Relaxed structures: amorphous La88Si12 oxynitride with 34% N

A learned potential made each cell by melting and quenching, and DFT then relaxed it at 0 K.

A cell of the glass, with its volume free (La37N19O37Si5), relaxed in r2SCAN+rVV10:
98
Lattice="11.8708 0 0 0 11.8708 0 0 0 11.8708" pbc="T T T"
O 0.364 8.274 0.01
N 10.753 3.995 0.077
O 10.669 11.045 0.082
La 1.377 3.793 0.338
La 10.521 1.436 0.569
La 5.845 1.995 0.704
O 2.965 5.817 0.82
O 3.738 0.787 0.923
N 8.186 3.212 1.137
La 7.583 7.504 1.062
La 4.796 10.526 1.153
Si 9.679 4.111 1.405
La 2.182 8.094 1.354
O 6.98 11.654 1.382
La 10.635 9.202 1.482
N 9.333 5.783 1.754
O 0.721 1.928 1.856
O 5.535 8.537 2.143
O 2.777 10.231 2.494
N 10.392 3.32 2.844
O 8.631 8.867 2.807
O 5.287 3.016 2.925
La 3.826 4.826 2.919
O 0.488 7.905 2.903
Si 0.189 2.948 3.122
N 1.211 4.337 3.12
La 2.048 0.484 3.268
La 7.519 4.032 3.339
N 6.092 6.084 3.266
O 3.577 7.367 3.4
Si 5.241 7.529 3.396
O 10.096 11.452 3.435
La 7.739 11.101 3.519
La 10.863 5.783 3.554
O 7.792 1.646 4.423
O 5.447 11.208 4.433
N 0.417 1.921 4.48
O 5.616 8.26 4.849
O 8.91 5.218 4.933
La 1.643 6.81 4.916
La 8.106 7.527 4.86
La 3.389 9.743 4.893
La 10.951 9.89 4.882
O 1.252 10.826 4.987
La 10.01 1.552 5.146
La 5.512 1.814 5.145
O 10.584 7.59 5.139
O 3.326 5.094 5.213
La 1.768 3.319 5.784
N 8.382 9.847 5.762
N 3.239 1.36 5.986
O 5.912 3.935 6.4
O 0.494 5.376 6.357
N 2.937 7.805 6.449
La 4.946 6.28 6.554
La 6.12 10.113 6.587
O 7.345 6.782 7.027
N 10.391 11.346 6.98
La 8.098 4.477 7.096
N 3.594 10.652 7.124
La 1.041 0.178 7.186
O 9.507 2.582 7.218
Si 3.977 0.456 7.306
N 5.734 0.64 7.331
Si 9.175 10.142 7.298
La 10.598 6.773 7.419
O 0.781 2.477 7.714
N 9.722 8.773 8.16
La 8.086 1.098 8.419
La 1.739 5.597 8.362
O 7.854 10.548 8.405
O 5.399 8.635 8.47
La 2.795 8.911 8.508
O 4.086 5.398 8.666
La 4.899 2.964 8.769
N 3.468 0.919 8.926
O 7.173 3.195 8.869
N 0.55 7.489 8.879
O 1.207 10.724 9.11
N 9.563 5.376 9.193
La 11.07 3.045 9.282
La 7.618 7.933 9.293
La 5.242 10.831 9.616
La 11.271 9.477 9.852
O 0.892 4.761 10.24
O 9.441 1.555 10.295
O 6.549 0.609 10.504
La 2.214 0.288 10.791
La 7.941 4.189 10.77
La 4.593 5.856 10.94
O 0.545 1.869 10.966
O 6.861 6.326 10.951
La 10.875 6.3 11.042
N 5.173 3.728 11.062
O 3.489 10.049 11.093
O 6.472 9.524 11.233
La 8.203 10.96 11.386
N 9.261 8.459 11.483

A cell of the glass, with its volume free (La37N19O37Si5), relaxed in r2SCAN+rVV10:
98
Lattice="11.9624 0 0 0 11.9624 0 0 0 11.9624" pbc="T T T"
La 10.634 0.17 0.319
N 1.506 1.152 0.307
O 4.37 6.511 0.356
N 5.649 2.965 0.494
La 4.311 1.055 0.834
La 8.906 8.444 0.816
La 7.945 3.628 0.869
O 7.533 10.455 0.948
N 10.971 9.958 1.174
O 6.769 7.761 1.344
La 5.018 9.285 1.414
O 0.334 3.378 1.543
La 11.123 5.433 1.487
O 8.776 1.534 1.634
Si 1.413 2.056 1.769
La 4.503 4.611 1.861
O 2.769 8.5 1.903
La 1.398 10.379 1.886
N 2.916 2.742 2.282
O 6.691 5.024 2.604
N 5 11.39 2.571
O 9.575 4.133 2.754
La 7.456 11.87 2.783
Si 10.608 9.758 2.894
N 0.708 1.073 2.996
O 0.486 6.186 3.235
N 9.442 8.437 3.188
La 10.387 1.899 3.273
N 9.912 11.278 3.511
O 5.065 8.387 3.636
La 7.065 7.245 3.703
N 0.148 9.376 3.716
O 3.37 5.393 4.029
La 2.472 7.553 3.954
La 1.4 4.052 4.14
La 3.815 1.313 4.154
La 7.716 3.968 4.485
La 11.065 7.154 4.923
La 0.429 11.592 4.936
N 5.928 2.512 5.043
La 4.895 10.255 5.011
O 7.101 11.225 5.078
O 9.163 2.207 5.207
N 2.767 11.355 5.36
N 2.764 2.851 5.562
La 9.134 10.088 5.553
N 6.551 5.838 5.819
La 4.493 4.306 5.911
O 0.111 5.066 5.893
O 1.17 7.648 5.998
N 8.509 7.854 6.11
O 9.19 5.184 6.187
O 11.917 1.331 6.545
La 7.446 1.15 6.636
Si 8.024 6.278 6.585
La 10.726 3.346 6.803
O 11.25 10.398 6.846
N 4.293 9.039 7.006
La 1.938 9.526 7.202
La 2.289 1.542 7.45
O 3.322 5.588 7.781
La 5.284 7.156 7.814
O 8.379 10.953 7.816
La 0.899 6.231 8
O 5.75 0.998 8.136
N 9.268 2.231 8.338
O 7.809 6.279 8.266
La 10.698 0.101 8.39
O 2.844 11.351 8.41
La 8.574 8.626 8.572
La 5.045 10.778 8.61
O 11.626 4.442 8.838
O 10.568 7.286 8.993
N 3.29 3.071 9.142
Si 3.475 4.74 9.223
O 1.504 8.222 9.188
O 0.712 1.445 9.26
O 5.009 5.193 9.668
La 9.614 5.297 9.675
N 6.26 8.553 9.736
La 5.52 2.488 9.944
Si 9.084 2.321 10.003
O 2.255 5.355 10.15
O 7.8 3.312 10.38
O 11.585 11.162 10.385
La 1.977 11.665 10.502
O 8.96 0.781 10.615
La 0.851 3.222 10.566
La 11.565 8.827 10.629
O 9.203 9.492 10.645
La 7.317 11.031 10.772
N 4.991 11.868 10.841
O 10.277 3.027 10.955
La 6.34 6.581 11.171
La 2.378 7.367 11.537
O 1.772 9.668 11.657
O 8.828 5.954 11.827
O 0.125 6.733 11.834

A cell of the glass, with its volume free (La37N19O37Si5), relaxed in r2SCAN+rVV10:
98
Lattice="11.876 0 0 0 11.876 0 0 0 11.876" pbc="T T T"
La 1.842 4.897 0.199
O 6.423 9.218 0.28
N 4.739 0.211 0.371
O 8.515 11.514 0.367
O 2.17 7.228 0.641
La 4.505 7.663 0.697
La 8.691 8.866 0.68
O 1.86 1.656 0.752
La 2.227 11.076 0.933
N 4.588 5.162 1.022
O 0.148 9.483 1.095
O 8.711 3.513 1.206
O 9.196 6.579 1.275
La 5.491 2.277 1.428
La 10.804 4.728 1.725
La 7.128 5.383 1.653
La 5.719 10.747 1.874
La 10.681 11.327 1.893
O 3.659 9.677 2.072
O 1.621 4.456 2.488
La 1.294 7.991 2.78
N 9.345 9.62 2.879
O 0.94 11.568 2.907
O 6.642 0.843 3.14
N 3.882 2.392 3.091
La 3.774 4.872 3.3
La 1.545 1.983 3.35
O 11.148 3.128 3.447
O 6.611 3.829 3.39
N 6.518 6.964 3.363
N 11.634 6.501 3.501
La 8.792 2.779 3.937
La 9.553 7.369 4.029
O 9.804 0.458 4.139
N 3.747 7.663 4.14
La 7.943 10.991 4.163
Si 5.492 7.937 4.28
O 5.79 9.592 4.27
La 3.002 10.391 4.664
O 0.98 9.179 4.846
La 5.322 2.003 4.896
N 9.256 5.058 4.856
La 0.135 4.677 4.98
La 11.241 10.719 5.256
O 4.692 4.261 5.37
La 6.686 5.299 5.403
O 1.165 0.358 5.505
N 1.809 3 5.897
Si 3.761 7.577 5.905
N 4.449 11.827 5.891
N 5.536 7.502 6.055
O 10.352 8.343 6.093
N 7.923 2.672 6.328
O 2.715 6.346 6.325
O 8.192 10.691 6.415
Si 1.222 1.584 6.636
N 3.267 9.005 6.701
La 0.724 7.74 6.787
La 5.873 10.05 6.817
La 9.343 4.804 7.19
La 9.357 0.906 7.304
La 3.425 4.276 7.291
O 11.645 5.382 7.322
Si 4.029 0.533 7.419
N 11.679 1.798 7.593
O 4.561 2.112 7.553
O 10.84 10.776 7.576
O 2.366 0.758 7.728
La 9.346 9.044 8.105
N 5.783 4.873 8.179
O 8.64 6.712 8.394
La 6.688 2.68 8.469
N 4.734 11.502 8.705
O 0.889 8.751 8.795
O 7.042 9.381 8.811
La 6.348 7.07 8.86
La 0.197 3.696 9.108
La 3.291 9.333 9.123
La 0.407 11.579 9.218
N 8.253 0.901 9.386
O 9.61 3.863 9.429
O 2.626 4.295 9.81
O 1.247 1.77 10.132
O 4.357 7.481 10.253
La 3.595 1.162 10.355
La 6.787 11.189 10.387
La 4.883 4.82 10.538
O 9.919 8.402 10.516
N 2.176 10.764 10.511
La 9.355 5.954 10.61
O 5.541 2.628 10.748
O 7.031 6.08 11.046
La 0.391 8.22 11.045
O 11.717 5.981 11.226
La 9.275 1.914 11.318
O 11.437 0.51 11.617
Si 0.57 1.842 11.643
N 11.566 3.245 11.769

A cell of the glass, with its volume free (La37N19O37Si5), relaxed in r2SCAN+rVV10:
98
Lattice="11.8923 0 0 0 11.8923 0 0 0 11.8923" pbc="T T T"
O 0.189 11.555 0.039
La 2.347 4.485 0.203
O 9.067 10.514 0.247
La 4.219 10.258 0.299
La 7.411 0.22 0.626
La 7.906 8.557 0.622
La 1.894 1.052 0.936
La 9.03 3.256 0.869
La 6.271 5.034 0.936
N 4.199 0.61 0.994
O 0.702 5.966 0.984
N 4.116 6.037 1.008
O 6.775 2.641 1.09
La 1.215 8.214 1.133
N 6.21 9.881 1.507
N 9.584 5.515 1.634
N 9.77 1.284 1.82
La 10.795 10.906 1.973
O 3.196 8.983 2.122
N 1.7 3.217 2.287
O 6.989 6.8 2.328
La 5.266 1.876 2.819
La 11.741 4.755 2.761
La 4.825 7.457 2.876
O 11.222 8.589 2.899
N 1.222 11.482 2.901
O 5.266 4.208 3.046
Si 6.783 10.2 3.042
O 8.257 9.453 3.223
O 7.012 11.822 3.302
La 9.131 7.052 3.548
La 3.335 10.716 3.762
La 9.024 1.396 4.084
La 3.111 4.365 4.228
O 5.745 9.664 4.203
La 0.993 1.356 4.331
O 7.001 2.394 4.636
N 1.029 5.544 4.61
O 10.332 11.333 4.56
N 3.676 1.097 4.844
O 10.893 2.529 5.143
La 6.505 4.577 5.133
N 4.32 6.454 5.068
La 0.014 9.638 5.155
O 9.701 5.556 5.27
N 2.497 9.462 5.45
O 7.533 7.449 5.506
La 8.428 10.002 5.681
La 2.271 7.161 6.019
O 1.939 2.845 6.078
Si 3.481 2.152 6.186
N 4.607 3.434 6.236
La 11.549 4.492 6.241
La 5.479 8.334 6.189
O 0.708 11.684 6.337
La 6.096 0.822 6.356
O 8.48 0.418 6.542
N 9.974 8.861 6.831
La 10.758 0.856 7.054
La 8.77 6.658 7.312
O 7.239 4.627 7.381
N 6.303 10.33 7.383
La 2.479 10.661 7.556
O 3.481 1.329 7.663
O 2.302 5.426 7.728
O 3.74 8.144 7.924
O 0.905 8.958 8.089
La 4.846 5.158 8.182
O 6.554 1.312 8.512
N 11.592 2.703 8.481
O 10.463 5.235 8.484
La 2.029 3.243 8.624
O 6.515 7.028 8.556
La 7.858 11.397 9.03
O 10.324 11.526 9.018
La 10.743 9.211 9.172
La 7.682 3.303 9.271
Si 11.169 4.053 9.448
La 1.839 7.201 9.441
La 5.181 9.24 9.364
O 5.38 3.487 9.664
O 3.605 10.983 9.684
O 0.664 4.834 10.041
La 4.621 1.223 10.074
Si 7.191 6.895 10.09
N 8.636 7.816 10.15
O 3.735 5.791 10.263
O 8.426 1.322 10.644
O 7.558 5.34 10.571
O 6.213 11.115 10.678
La 10.76 1.082 10.774
O 2.494 2.408 10.782
N 10.229 3.684 10.802
O 11.871 7.974 10.894
N 5.921 7.419 11.175
N 3.137 8.205 11.194
La 10.393 6.152 11.363
Si 4.237 6.922 11.421

A cell of the glass, with its volume free (La37N19O37Si5), relaxed in r2SCAN+rVV10:
98
Lattice="11.8826 0 0 0 11.8826 0 0 0 11.8826" pbc="T T T"
La 4.22 11.147 0.018
O 6.536 0.052 0.062
La 8.989 11.047 0.14
O 8.932 5.856 0.299
La 10.127 3.196 0.387
N 8.049 8.628 0.577
N 10.759 7.778 0.758
N 3.629 9.005 0.974
Si 2.077 8.282 1.082
Si 11.37 9.336 1.209
La 0.359 0.302 1.313
N 9.884 1.09 1.258
N 0.913 2.798 1.306
La 5.909 8.104 1.299
O 4.52 2.979 1.386
N 2.064 6.637 1.565
O 7.853 3.432 1.681
La 6.45 1.491 1.873
O 6.288 5.936 1.983
N 1.006 9.189 2.082
La 3.867 5.348 2.153
O 4.361 0.015 2.35
N 10.357 10.219 2.352
O 11.168 4.718 2.595
Si 0.475 3.561 2.723
La 2.929 1.785 2.858
La 8.591 5.192 2.935
La 8.872 8.582 2.997
O 1.809 4.289 3.431
O 6.529 8.885 3.481
La 3.156 9.991 3.529
La 0.939 6.833 3.648
La 9.564 1.283 3.707
O 1.545 11.776 3.664
O 7.353 0.6 3.806
O 11.836 2.522 3.932
N 3.718 6.401 4.14
O 10.521 7.391 4.259
La 11.52 10.031 4.429
O 8.928 3.486 4.537
O 7.71 6.186 4.864
O 1.554 8.824 4.996
O 3.211 2.225 5.138
O 9.002 9.814 5.096
La 6.761 10.598 5.234
La 5.57 7.305 5.31
O 4.536 9.66 5.401
O 10.754 0.151 5.475
La 11.098 4.455 5.506
La 3.056 4.652 5.558
La 0.929 1.182 5.94
N 1.068 5.804 6.189
La 7.551 4.249 6.306
La 9.203 7.643 6.345
O 5.343 4.946 6.419
N 11.794 2.975 7.086
O 9.529 5.277 7.091
La 1.334 7.92 7.12
N 7.09 8.565 7.111
La 4.286 1.704 7.238
O 2.614 0.063 7.288
O 5.846 11.672 7.303
N 10.997 9.045 7.383
La 9.749 10.875 7.423
La 4.194 9.999 7.674
O 3.744 7.364 7.973
O 7.495 2.343 8.052
N 3.279 3.472 8.285
O 11.453 0.217 8.52
La 1.178 4.521 8.511
O 7.249 4.913 8.737
La 4.809 5.242 8.708
La 10.34 2.23 8.758
O 2.117 9.54 9.055
Si 7.262 3.351 9.367
La 9.717 5.449 9.442
O 0.194 6.538 9.445
La 6.498 0.437 9.526
La 7.186 8.605 9.496
La 1.621 11.726 9.468
O 8.368 10.868 9.572
O 4.094 0.663 9.671
La 11.464 8.763 9.957
O 5.111 9.753 9.973
N 5.749 3.147 10.135
N 9.303 7.619 10.144
N 11.478 3.662 10.178
La 3.499 7.821 10.321
N 8.573 3.276 10.416
O 2.804 5.197 10.657
La 3.463 2.763 10.871
O 5.641 6.78 10.898
O 1.477 8.104 11.417
O 2.294 0.553 11.747
N 11.413 10.448 11.71
La 0.718 5.707 11.751
La 6.753 4.767 11.853
Si 9.238 7.509 11.873

A cell of the glass, with its volume free (La37N19O37Si5), relaxed in r2SCAN+rVV10:
98
Lattice="11.8476 0 0 0 11.8476 0 0 0 11.8476" pbc="T T T"
O 10.117 0.171 0.173
O 5.136 2.472 0.151
Si 3.606 3.164 0.169
O 6.74 9.018 0.176
Si 9.647 4.531 0.558
La 8.164 10.749 0.823
La 11.595 6.679 1.126
O 1.146 8.576 1.115
La 2.061 0.69 1.163
N 9.673 8.826 1.24
La 7.794 7.229 1.255
La 11.446 10.374 1.297
N 11.073 4.242 1.501
O 8.243 4.311 1.489
La 3.592 6.396 1.575
O 7.388 1.128 1.699
La 9.675 1.88 1.838
O 3.123 2.917 1.806
La 4.885 10.55 1.805
O 0.162 1.353 2.232
O 4.335 8.487 2.622
La 5.462 2.564 2.655
N 5.355 5.339 2.683
O 6.956 9.986 2.862
N 2.718 11.085 2.904
O 9.59 11.423 2.964
O 1.466 5.933 3.051
La 0.799 3.584 3.281
O 5.214 0.423 3.492
La 2.081 8.924 3.528
N 8.101 7.131 3.594
O 11.75 9.713 3.567
La 7.528 4.87 3.799
La 9.511 9.033 3.811
La 7.494 0.092 4.162
La 11.681 0.116 4.324
La 6.009 8.38 4.411
N 9.613 2.135 4.611
O 1.46 1.627 4.94
N 5.71 3.186 4.943
La 3.435 0.171 5.022
La 4.392 5.17 5
O 3.102 7.352 5.197
N 11.516 4.208 5.389
O 7.929 9.589 5.488
Si 9.936 3.6 5.607
La 0.891 6.279 5.605
O 8.808 4.798 5.724
O 6.204 6.392 5.826
O 1.877 10.283 5.783
O 4.998 10.205 5.907
N 10.935 7.838 6.011
O 2.422 4.249 6.117
Si 9.424 1.272 6.304
La 8.731 7.187 6.374
N 7.809 0.769 6.49
N 10.703 0.112 6.59
La 0.455 2.411 6.991
La 3.417 8.788 7.031
La 11.738 9.697 7.05
N 9.83 2.748 7.125
La 6.14 2.436 7.187
La 7.008 10.588 7.503
O 3.126 2.107 7.592
Si 2.976 3.741 7.573
O 4.362 4.525 7.897
O 1.495 7.451 7.893
La 6.35 6.14 8.247
N 7.334 8.342 8.273
O 9.199 6.144 8.49
O 5.484 0.558 8.625
O 1.746 4.162 8.621
O 4.487 7.42 8.592
La 11.424 6.747 8.976
La 9.231 3.86 9.144
O 3.091 10.045 9.087
O 11.528 2.057 9.353
N 7.02 3.402 9.369
N 11.068 9.046 9.402
La 3.265 0.458 9.554
La 3.082 5.999 9.761
La 10.435 11.739 9.783
N 8.148 11.049 9.998
La 8.67 8.298 10.079
La 5.24 8.969 10.293
La 6.612 0.994 10.565
O 6.465 6.575 10.613
La 1.572 9.068 10.612
La 0.566 3.457 10.814
O 0.866 6.168 10.861
N 2.5 2.225 11.131
O 1.128 11.221 11.203
O 3.544 7.831 11.303
O 4.685 11.366 11.332
O 9.606 3.183 11.402
La 6.412 4.512 11.488
N 3.865 4.778 11.609
N 9.557 6.026 11.617
